Relaxed structures from a DFT study of gaseous In(NMe2); name: (dimethylamido)indium

They can include metastable forms and fragments. An ion may have rearranged or come apart. Learned potentials proposed many of the starting structures.

The neutral form of In(NMe2) (2 C, 6 H, 1 In and 1 N atoms, singlet), relaxed in ωB97X-D3(BJ):
10
pbc="F F F"
In 2.249 1.014 -0.939
C -0.789 0.332 -0.873
N 0.483 0.218 -0.201
C 0.39 -0.512 1.04
H -0.683 0.889 -1.812
H -1.537 0.862 -0.262
H -1.218 -0.652 -1.124
H 0.028 -1.542 0.892
H 1.372 -0.579 1.524
H -0.295 -0.03 1.757

The cation of In(NMe2) (2 C, 6 H, 1 In and 1 N atoms, charge +1, doublet), relaxed in ωB97X-D3(BJ):
10
pbc="F F F"
In 2.492 1.116 -1.041
C -0.819 0.323 -0.873
N 0.435 0.195 -0.182
C 0.369 -0.524 1.061
H -0.703 0.891 -1.797
H -1.557 0.82 -0.231
H -1.221 -0.672 -1.109
H -0.035 -1.531 0.896
H 1.354 -0.602 1.524
H -0.316 -0.016 1.752

The anion of In(NMe2) (2 C, 6 H, 1 In and 1 N atoms, charge -1, doublet), relaxed in ωB97X-D3(BJ):
10
pbc="F F F"
In 2.315 1.035 -0.969
C -0.783 0.327 -0.861
N 0.488 0.218 -0.205
C 0.38 -0.507 1.03
H -0.683 0.882 -1.798
H -1.541 0.852 -0.242
H -1.224 -0.662 -1.106
H 0.004 -1.541 0.887
H 1.358 -0.578 1.517
H -0.315 -0.026 1.749
